Relaxed structures from a DFT study of Sn on In's site in In3AlAs4 (P-43m)

They can include metastable forms and reference structures, such as a clean host or a free molecule. Learned potentials proposed many of the starting structures, and made any amorphous part.

A periodic cell (Al6As24In17Sn, charge +1), relaxed in r2SCAN+rVV10:
48
Lattice="-5.9727 -5.9727 5.9727 -5.9727 5.9727 5.9727 -5.9727 0 -11.9455" pbc="T T T"
As -7.43 1.438 -7.423
In -8.951 -2.958 -5.997
Al -11.932 -0.013 -5.98
Al -5.944 0.003 -5.992
In -8.988 3.016 -5.974
As -7.388 -1.423 -4.57
As -10.517 1.422 -4.553
As -10.504 -4.542 -4.547
As -4.549 1.431 -4.546
Sn -11.948 -2.993 -2.996
In -8.946 -0.002 -3.02
In -2.997 -0.01 -2.994
In -11.958 2.975 -3
In -5.987 2.974 -2.988
As -10.509 -1.446 -1.446
As -4.555 -1.44 -1.446
As -13.392 1.421 -1.439
As -7.421 1.417 -1.436
As -10.524 4.522 -1.444
In -8.944 -3.023 -0.002
Al -11.978 -0.009 -0.007
Al -5.986 -0.015 -0.016
Al -0.052 0.005 0.002
In -8.963 2.98 -0.003
As -13.389 -1.434 1.431
As -7.412 -1.439 1.417
As -1.448 -1.443 1.429
As -10.511 1.398 1.402
As -4.58 1.429 1.427
As -7.415 4.534 1.43
In -3.02 -0.009 2.948
In -5.98 -3.007 2.96
In -14.924 -0.014 3.014
In -8.963 -0.016 2.979
In -11.933 2.971 2.952
In -6.008 2.973 2.997
As -7.419 -4.539 4.528
As -10.526 -1.435 4.533
As -4.556 -1.439 4.521
As -13.358 1.427 4.526
As -7.422 1.402 4.558
As -4.586 4.549 4.554
In -8.998 -3.017 5.952
Al -11.951 -0.016 5.972
In -8.977 2.982 5.962
As -7.426 -1.453 7.41
As -10.51 1.408 7.392
In -8.99 -0.011 8.983

A periodic cell (Al6As24In17Sn, charge -1), relaxed in r2SCAN+rVV10:
48
Lattice="-5.9727 -5.9727 5.9727 -5.9727 5.9727 5.9727 -5.9727 0 -11.9455" pbc="T T T"
As -7.373 -1.412 -10.511
In -8.947 -0.01 -8.894
As -7.367 1.37 -7.241
In -8.929 -2.924 -5.966
Al -5.925 -0.029 -5.853
In -8.907 3.026 -5.94
As -10.368 -4.604 -4.57
As -7.417 -1.41 -4.464
As -4.474 1.437 -4.501
As -10.459 1.458 -4.542
Sn -12.709 -3.722 -3.712
In -14.915 0.058 -2.954
In -5.993 2.945 -2.991
In -11.937 2.973 -3.001
In -9.087 -0.083 -2.88
In -2.952 -0.002 -2.934
As -10.784 -1.614 -1.614
As -4.552 -1.44 -1.43
As -7.439 1.401 -1.429
As -13.355 1.464 -1.396
As -10.525 4.533 -1.398
In -9.089 -2.875 -0.077
Al -11.881 -0.047 -0.055
Al -17.829 -0.022 -0.02
Al -5.982 0.005 0.001
In -8.941 2.993 0.014
As -7.444 -1.419 1.404
As -10.508 1.426 1.418
As -4.504 1.416 1.403
As -7.388 4.572 1.428
As -13.339 -1.394 1.465
In -5.95 2.974 2.916
In -6.013 -2.983 2.951
In -8.97 0.006 2.993
In -11.957 2.952 2.986
In -14.882 -0.016 3.078
As -10.56 -1.418 4.528
As -4.589 -1.439 4.544
As -7.4 1.478 4.501
As -4.508 4.5 4.495
As -7.367 -4.531 4.566
As -13.389 1.482 4.608
Al -5.939 0.111 5.939
In -8.94 -2.907 5.97
Al -11.939 0.036 5.981
In -8.935 3.011 5.979
As -7.376 -1.253 7.362
As -10.498 1.458 7.411

A periodic cell (Al6As24In17Sn, atomic moments summing to 0.5 μB), relaxed in r2SCAN+rVV10:
48
Lattice="-5.9727 -5.9727 5.9727 -5.9727 5.9727 5.9727 -5.9727 0 -11.9455" pbc="T T T"
As -7.435 1.386 -7.391
In -8.963 -2.989 -5.982
Al -5.975 -0.013 -5.972
In -8.974 2.99 -5.982
As -10.5 -4.604 -4.585
As -10.531 1.425 -4.556
As -7.411 -1.434 -4.549
As -4.55 1.42 -4.548
Sn -11.941 -2.996 -2.997
In -5.975 -2.987 -2.988
In -8.968 0.005 -3.006
In -2.999 -0.018 -2.995
In -11.953 2.985 -2.997
In -5.976 2.976 -2.991
As -10.503 -1.399 -1.392
As -4.551 -1.436 -1.426
As -13.378 1.426 -1.439
As -7.413 1.421 -1.443
As -10.524 4.536 -1.439
In -8.958 -2.999 0.006
Al -11.964 0.005 0.013
Al -5.988 -0.01 -0.012
In -8.971 2.972 -0.012
As -13.38 -1.449 1.423
As -7.412 -1.43 1.428
As -10.527 1.426 1.425
As -4.56 1.418 1.41
As -7.418 4.531 1.414
In -5.982 -2.995 2.971
In -14.921 -0.019 2.992
In -8.968 0 2.978
In -3.016 -0.018 2.963
In -5.985 2.975 2.969
As -7.413 -4.551 4.524
As -10.529 -1.429 4.53
As -4.557 -1.445 4.538
As -13.379 1.425 4.541
As -7.411 1.423 4.536
As -4.559 4.533 4.528
In -8.982 -3.005 5.946
Al -5.996 5.953 5.946
Al -11.959 -0.01 5.967
Al -5.983 -0.002 5.953
In -8.968 2.974 5.968
As -7.441 -1.415 7.365
As -10.526 1.42 7.393
As -7.415 4.534 7.395
In -8.977 0.005 8.96

A periodic cell (Al12As48In35Sn, charge +1), relaxed in r2SCAN+rVV10:
96
Lattice="5.9727 11.9455 5.9727 5.9727 5.9727 -11.9455 -5.9727 11.9455 -5.9727" pbc="T T T"
In 3.006 17.907 -14.899
As 4.546 13.36 -13.364
As 1.428 16.478 -13.375
As 4.542 25.314 -13.369
In 2.996 14.929 -11.938
Al 0.03 17.915 -11.943
In 3.009 20.873 -11.929
As 4.531 10.512 -10.512
As 1.43 13.371 -10.518
As -1.428 16.502 -10.533
As 4.548 16.494 -10.518
As 1.428 19.348 -10.508
As 4.542 22.465 -10.518
Sn 5.974 8.963 -8.957
In 0 14.941 -8.961
In 5.975 14.942 -8.958
In 2.993 17.917 -8.954
In 5.974 20.902 -8.96
In 2.984 23.888 -8.956
In 5.972 26.863 -8.96
In 2.968 11.962 -8.926
In 0.003 20.907 -8.947
As 4.531 7.408 -7.409
As 1.404 10.521 -7.399
As 7.418 10.512 -7.406
As -1.438 13.377 -7.402
As 4.547 13.384 -7.401
As 1.43 16.492 -7.401
As 7.403 16.494 -7.4
As 4.543 19.351 -7.401
As 1.43 22.464 -7.397
As 7.406 22.465 -7.399
As 4.545 25.313 -7.4
In 2.968 8.994 -5.959
Al 5.947 11.947 -5.969
Al -0.01 11.954 -5.963
In 2.983 14.937 -5.968
In 8.952 14.928 -5.981
In -2.967 14.967 -5.985
Al 0.013 17.927 -5.973
Al 5.964 17.913 -5.979
Al 11.917 17.915 -5.974
In 2.985 20.905 -5.971
In 8.939 20.874 -5.989
Al 5.972 23.885 -5.969
In 2.99 26.874 -5.977
As 1.432 7.4 -4.552
As 7.404 13.359 -4.557
As -1.436 10.516 -4.542
As 4.547 10.517 -4.534
As -4.533 13.382 -4.536
As 1.43 13.373 -4.545
As -1.406 16.492 -4.544
As 4.545 16.49 -4.545
As 10.517 16.478 -4.544
As 7.38 19.348 -4.545
As 1.43 19.355 -4.536
As 4.538 22.467 -4.544
In 2.996 5.983 -2.99
In 0.003 8.956 -2.981
In 2.987 11.954 -2.98
In 0.019 14.934 -2.983
In 5.975 14.927 -2.998
In -2.965 17.934 -3.018
In 2.988 17.919 -2.988
In 8.94 17.906 -3.02
In -0.003 20.91 -2.978
In 5.953 20.906 -2.987
In 2.978 23.893 -2.989
As 1.429 4.545 -1.441
As 4.549 7.401 -1.425
As 1.433 10.515 -1.429
As -1.406 13.373 -1.426
As 4.552 13.377 -1.429
As 1.436 16.492 -1.425
As 7.407 16.489 -1.434
As 4.54 19.346 -1.426
As 1.426 22.475 -1.413
Al 0.03 5.975 -0.002
In 2.996 8.965 -0.002
Al 0.014 11.94 0.006
Al 5.974 11.945 -0.001
In 2.992 14.932 -0.003
Al 0.002 17.91 -0.001
Al 5.974 17.917 -0.009
In 2.981 20.901 0.001
As 1.43 7.412 1.429
As 4.55 10.52 1.431
As 1.434 13.378 1.428
As 7.402 13.375 1.424
As 4.549 16.494 1.421
As 1.427 19.341 1.427
In 2.984 11.943 2.98
In 5.972 14.933 2.973
In 2.99 17.915 2.981
As 4.546 13.376 4.535

A periodic cell (Al6As24In17Sn, charge +1), relaxed in HSE06:
48
Lattice="-5.9727 -5.9727 5.9727 -5.9727 5.9727 5.9727 -5.9727 0 -11.9455" pbc="T T T"
As -7.43 1.438 -7.423
In -8.951 -2.958 -5.997
Al -11.932 -0.013 -5.98
Al -5.944 0.003 -5.992
In -8.988 3.016 -5.974
As -7.388 -1.423 -4.57
As -10.517 1.422 -4.553
As -10.504 -4.542 -4.547
As -4.549 1.431 -4.546
Sn -11.948 -2.993 -2.996
In -8.946 -0.002 -3.02
In -2.997 -0.01 -2.994
In -11.958 2.975 -3
In -5.987 2.974 -2.988
As -10.509 -1.446 -1.446
As -4.555 -1.44 -1.446
As -13.392 1.421 -1.439
As -7.421 1.417 -1.436
As -10.524 4.522 -1.444
In -8.944 -3.023 -0.002
Al -11.978 -0.009 -0.007
Al -5.986 -0.015 -0.016
Al -0.052 0.005 0.002
In -8.963 2.98 -0.003
As -13.389 -1.434 1.431
As -7.412 -1.439 1.417
As -1.448 -1.443 1.429
As -10.511 1.398 1.402
As -4.58 1.429 1.427
As -7.415 4.534 1.43
In -3.02 -0.009 2.948
In -5.98 -3.007 2.96
In -14.924 -0.014 3.014
In -8.963 -0.016 2.979
In -11.933 2.971 2.952
In -6.008 2.973 2.997
As -7.419 -4.539 4.528
As -10.526 -1.435 4.533
As -4.556 -1.439 4.521
As -13.358 1.427 4.526
As -7.422 1.402 4.558
As -4.586 4.549 4.554
In -8.998 -3.017 5.952
Al -11.951 -0.016 5.972
In -8.977 2.982 5.962
As -7.426 -1.453 7.41
As -10.51 1.408 7.392
In -8.99 -0.011 8.983

A periodic cell (Al6As24In17Sn, net moment 1 μB), relaxed in HSE06:
48
Lattice="-5.9727 -5.9727 5.9727 -5.9727 5.9727 5.9727 -5.9727 0 -11.9455" pbc="T T T"
As -7.444 1.382 -7.384
In -8.961 -2.993 -5.992
Al -5.982 -0.018 -5.965
In -8.977 2.985 -5.977
As -10.488 -4.612 -4.597
As -10.532 1.425 -4.55
As -7.416 -1.445 -4.543
As -4.549 1.419 -4.545
Sn -11.937 -2.993 -2.998
In -5.977 -2.987 -2.979
In -8.963 0.005 -3.003
In -2.997 -0.02 -2.996
In -11.954 2.986 -2.997
In -5.977 2.976 -2.995
As -10.49 -1.386 -1.379
As -4.548 -1.435 -1.426
As -13.376 1.426 -1.443
As -7.411 1.427 -1.443
As -10.526 4.534 -1.436
In -8.957 -2.999 0.011
Al -11.957 0.015 0.019
Al -5.987 -0.008 -0.01
In -8.972 2.972 -0.012
As -13.379 -1.449 1.42
As -7.409 -1.433 1.431
As -10.524 1.437 1.437
As -4.552 1.419 1.413
As -7.418 4.531 1.413
In -5.984 -2.995 2.976
In -14.924 -0.029 2.989
In -8.971 -0.006 2.978
In -3.012 -0.025 2.964
In -5.984 2.975 2.961
As -7.416 -4.552 4.525
As -10.532 -1.432 4.528
As -4.559 -1.444 4.537
As -13.388 1.424 4.539
As -7.414 1.43 4.524
As -4.555 4.522 4.522
In -8.982 -3.002 5.943
Al -5.987 0.006 5.948
Al -5.99 5.947 5.94
Al -11.96 -0.007 5.966
In -8.969 2.972 5.964
As -7.452 -1.404 7.357
As -10.528 1.427 7.396
As -7.415 4.532 7.391
In -8.981 0.006 8.961

A periodic cell (Al6As24In17Sn, charge -1), relaxed in HSE06:
48
Lattice="-5.9727 -5.9727 5.9727 -5.9727 5.9727 5.9727 -5.9727 0 -11.9455" pbc="T T T"
As -7.375 -1.408 -10.502
In -8.948 -0.007 -8.895
As -7.367 1.376 -7.249
In -8.922 -2.931 -5.969
Al -5.934 -0.032 -5.858
In -8.913 3.022 -5.939
As -10.369 -4.599 -4.569
As -7.427 -1.409 -4.457
As -4.483 1.446 -4.514
As -10.458 1.451 -4.53
Sn -12.716 -3.733 -3.724
In -14.912 0.054 -2.96
In -11.937 2.971 -2.996
In -5.986 2.958 -2.994
In -9.09 -0.09 -2.865
In -2.96 0.006 -2.944
As -10.793 -1.628 -1.626
As -7.427 -4.487 -1.364
As -4.546 -1.433 -1.422
As -13.348 1.45 -1.395
As -7.43 1.407 -1.44
As -10.523 4.535 -1.404
In -9.093 -2.863 -0.083
Al -11.855 -0.051 -0.059
Al -17.835 -0.018 -0.017
Al -5.983 0.011 0.007
In -8.945 2.985 0.006
As -13.333 -1.392 1.449
As -7.436 -1.432 1.407
As -10.513 1.439 1.431
As -4.498 1.42 1.408
As -7.397 4.564 1.429
In -5.946 2.977 2.922
In -6.005 -2.982 2.964
In -8.966 0.003 2.983
In -11.959 2.965 2.999
In -14.879 -0.019 3.068
As -10.55 -1.414 4.527
As -7.404 1.48 4.498
As -7.374 -4.531 4.569
As -4.58 -1.438 4.552
Al -5.941 0.11 5.942
In -8.94 -2.911 5.971
Al -11.947 0.032 5.979
In -8.935 3.009 5.984
As -7.372 -1.265 7.364
As -10.504 1.456 7.411
As -10.477 -1.468 10.47

A periodic cell (Al6As24In17Sn, charge +1), relaxed in DD-RSH-CAM:
48
Lattice="-5.9727 -5.9727 5.9727 -5.9727 5.9727 5.9727 -5.9727 0 -11.9455" pbc="T T T"
As -7.43 1.438 -7.423
In -8.951 -2.958 -5.997
Al -11.932 -0.013 -5.98
Al -5.944 0.003 -5.992
In -8.988 3.016 -5.974
As -7.388 -1.423 -4.57
As -10.517 1.422 -4.553
As -10.504 -4.542 -4.547
As -4.549 1.431 -4.546
Sn -11.948 -2.993 -2.996
In -8.946 -0.002 -3.02
In -2.997 -0.01 -2.994
In -11.958 2.975 -3
In -5.987 2.974 -2.988
As -10.509 -1.446 -1.446
As -4.555 -1.44 -1.446
As -13.392 1.421 -1.439
As -7.421 1.417 -1.436
As -10.524 4.522 -1.444
In -8.944 -3.023 -0.002
Al -11.978 -0.009 -0.007
Al -5.986 -0.015 -0.016
Al -0.052 0.005 0.002
In -8.963 2.98 -0.003
As -13.389 -1.434 1.431
As -7.412 -1.439 1.417
As -1.448 -1.443 1.429
As -10.511 1.398 1.402
As -4.58 1.429 1.427
As -7.415 4.534 1.43
In -3.02 -0.009 2.948
In -5.98 -3.007 2.96
In -14.924 -0.014 3.014
In -8.963 -0.016 2.979
In -11.933 2.971 2.952
In -6.008 2.973 2.997
As -7.419 -4.539 4.528
As -10.526 -1.435 4.533
As -4.556 -1.439 4.521
As -13.358 1.427 4.526
As -7.422 1.402 4.558
As -4.586 4.549 4.554
In -8.998 -3.017 5.952
Al -11.951 -0.016 5.972
In -8.977 2.982 5.962
As -7.426 -1.453 7.41
As -10.51 1.408 7.392
In -8.99 -0.011 8.983

A periodic cell (Al6As24In17Sn, net moment 1 μB), relaxed in DD-RSH-CAM:
48
Lattice="-5.9727 -5.9727 5.9727 -5.9727 5.9727 5.9727 -5.9727 0 -11.9455" pbc="T T T"
As -7.435 1.386 -7.391
In -8.963 -2.989 -5.982
Al -5.975 -0.013 -5.972
In -8.974 2.99 -5.982
As -10.5 -4.604 -4.585
As -10.531 1.425 -4.556
As -7.411 -1.434 -4.549
As -4.55 1.42 -4.548
Sn -11.941 -2.996 -2.997
In -5.975 -2.987 -2.988
In -8.968 0.005 -3.006
In -2.999 -0.018 -2.995
In -11.953 2.985 -2.997
In -5.976 2.976 -2.991
As -10.503 -1.399 -1.392
As -4.551 -1.436 -1.426
As -13.378 1.426 -1.439
As -7.413 1.421 -1.443
As -10.524 4.536 -1.439
In -8.958 -2.999 0.006
Al -11.964 0.005 0.013
Al -5.988 -0.01 -0.012
In -8.971 2.972 -0.012
As -13.38 -1.449 1.423
As -7.412 -1.43 1.428
As -10.527 1.426 1.425
As -4.56 1.418 1.41
As -7.418 4.531 1.414
In -5.982 -2.995 2.971
In -14.921 -0.019 2.992
In -8.968 0 2.978
In -3.016 -0.018 2.963
In -5.985 2.975 2.969
As -7.413 -4.551 4.524
As -10.529 -1.429 4.53
As -4.557 -1.445 4.538
As -13.379 1.425 4.541
As -7.411 1.423 4.536
As -4.559 4.533 4.528
In -8.982 -3.005 5.946
Al -5.996 5.953 5.946
Al -11.959 -0.01 5.967
Al -5.983 -0.002 5.953
In -8.968 2.974 5.968
As -7.441 -1.415 7.365
As -10.526 1.42 7.393
As -7.415 4.534 7.395
In -8.977 0.005 8.96

A periodic cell (Al6As24In17Sn, charge -1), relaxed in DD-RSH-CAM:
48
Lattice="-5.9727 -5.9727 5.9727 -5.9727 5.9727 5.9727 -5.9727 0 -11.9455" pbc="T T T"
As -7.372 -1.403 -10.504
In -8.946 -0.003 -8.893
As -7.356 1.379 -7.247
In -8.922 -2.927 -5.969
Al -11.91 0.112 -6.003
Al -5.931 -0.031 -5.856
In -8.909 3.025 -5.94
As -10.369 -4.597 -4.565
As -13.334 -1.262 -4.578
As -7.426 -1.402 -4.457
As -10.454 1.448 -4.532
As -4.481 1.445 -4.517
Sn -12.713 -3.73 -3.721
In -14.91 0.054 -2.956
In -11.938 2.968 -2.998
In -5.987 2.958 -2.995
In -9.098 -0.097 -2.86
In -2.959 0.006 -2.941
As -10.818 -1.643 -1.642
As -7.426 -4.485 -1.358
As -4.551 -1.431 -1.419
As -13.344 1.447 -1.389
As -7.431 1.401 -1.441
As -10.529 4.536 -1.402
In -9.101 -2.857 -0.091
Al -11.85 -0.057 -0.066
Al -17.831 -0.016 -0.013
Al -5.986 0.011 0.007
In -8.945 2.985 0.005
As -13.329 -1.385 1.446
As -7.437 -1.431 1.401
As -10.518 1.433 1.425
As -4.498 1.415 1.403
As -7.395 4.568 1.426
In -5.946 2.974 2.919
In -6.007 -2.983 2.962
In -8.967 0.002 2.983
In -11.96 2.964 2.997
In -14.878 -0.019 3.072
As -10.554 -1.413 4.531
As -7.402 1.476 4.501
As -4.51 4.507 4.5
As -7.37 -4.533 4.575
As -4.584 -1.435 4.553
In -8.937 -2.909 5.975
Al -11.946 0.033 5.978
In -8.935 3.01 5.986
As -10.505 1.451 7.409
